Relaxed structures: InGeTe3

In InGeTe3, a fraction x of the Ge atoms was replaced by Sn. Every composition used one cell of 10 atoms with 2 of these sites, and the atoms and the lattice relaxed.

InGeTe3 (P-31m), relaxed in BEEF-vdW (VASP):
{"group": "P-31m", "cell": {"a": 7.302, "c": 7.535}, "sites": [["Ge", "2e", 0, 0, 0.1635], ["In", "2c", "1/3", "2/3", 0], ["Te", "6k", 0, 0.346, 0.2581]]}

InGeTe3 (P-31m), relaxed in LDA (CP2K):
{"group": "P-31m", "cell": {"a": 7.07, "c": 7.023}, "sites": [["Ge", "2e", 0, 0, 0.1691], ["In", "2c", "1/3", "2/3", 0], ["Te", "6k", 0, 0.3486, 0.2708]]}

In2SnGeTe6 (P31m), relaxed in rVV10 (our DFT code):
{"group": "P31m", "cell": {"a": 7.391, "c": 7.23}, "sites": [["Ge", "1a", 0, 0, 0.8287], ["In", "2b", "1/3", "2/3", 0.9918], ["Sn", "1a", 0, 0, 0.1941], ["Te", "3c", 0, 0.3709, 0.2717], ["Te", "3c", 0, 0.6562, 0.7262]]}

In2SnGeTe6 (P31m), relaxed in optB88-vdW (VASP):
{"group": "P31m", "cell": {"a": 7.339, "c": 7.281}, "sites": [["Ge", "1a", 0, 0, 0.8309], ["In", "2b", "1/3", "2/3", 0.9922], ["Sn", "1a", 0, 0, 0.1917], ["Te", "3c", 0, 0.3715, 0.2676], ["Te", "3c", 0, 0.6546, 0.7301]]}

In2SnGeTe6 (P31m), relaxed in BEEF-vdW (VASP):
{"group": "P31m", "cell": {"a": 7.398, "c": 7.677}, "sites": [["Ge", "1a", 0, 0, 0.8369], ["In", "2b", "1/3", "2/3", 0.9937], ["Sn", "1a", 0, 0, 0.1807], ["Te", "3c", 0, 0.3697, 0.2547], ["Te", "3c", 0, 0.6567, 0.7436]]}

In2SnGeTe6 (P31m), relaxed in HSE06+D3(BJ) (our DFT code):
{"group": "P31m", "cell": {"a": 7.13, "c": 6.996}, "sites": [["Ge", "1a", 0, 0, 0.8287], ["In", "2b", "1/3", "2/3", 0.9921], ["Sn", "1a", 0, 0, 0.1935], ["Te", "3c", 0, 0.3722, 0.2714], ["Te", "3c", 0, 0.6548, 0.7265]]}

In2SnGeTe6 (P31m), relaxed in LDA (CP2K):
{"group": "P31m", "cell": {"a": 7.156, "c": 7.121}, "sites": [["Ge", "1a", 0, 0, 0.8307], ["In", "2b", "1/3", "2/3", 0.9933], ["Sn", "1a", 0, 0, 0.1867], ["Te", "3c", 0, 0.3711, 0.2687], ["Te", "3c", 0, 0.6541, 0.73]]}

InSnTe3 (P-31m), relaxed in rVV10 (our DFT code):
{"group": "P-31m", "cell": {"a": 7.475, "c": 7.339}, "sites": [["In", "2c", "1/3", "2/3", 0], ["Sn", "2e", 0, 0, 0.1912], ["Te", "6k", 0, 0.3676, 0.2714]]}

InSnTe3 (P-31m), relaxed in optB88-vdW (VASP):
{"group": "P-31m", "cell": {"a": 7.426, "c": 7.387}, "sites": [["In", "2c", "1/3", "2/3", 0], ["Sn", "2e", 0, 0, 0.1884], ["Te", "6k", 0, 0.3682, 0.267]]}

InSnTe3 (P-31m), relaxed in HSE06+D3(BJ) (our DFT code):
{"group": "P-31m", "cell": {"a": 7.214, "c": 7.116}, "sites": [["In", "2c", "1/3", "2/3", 0], ["Sn", "2e", 0, 0, 0.1903], ["Te", "6k", 0, 0.3689, 0.2701]]}

InSnTe3 (P-31m), relaxed in LDA (CP2K):
{"group": "P-31m", "cell": {"a": 7.236, "c": 7.239}, "sites": [["In", "2c", "1/3", "2/3", 0], ["Sn", "2e", 0, 0, 0.1854], ["Te", "6k", 0, 0.3685, 0.2671]]}
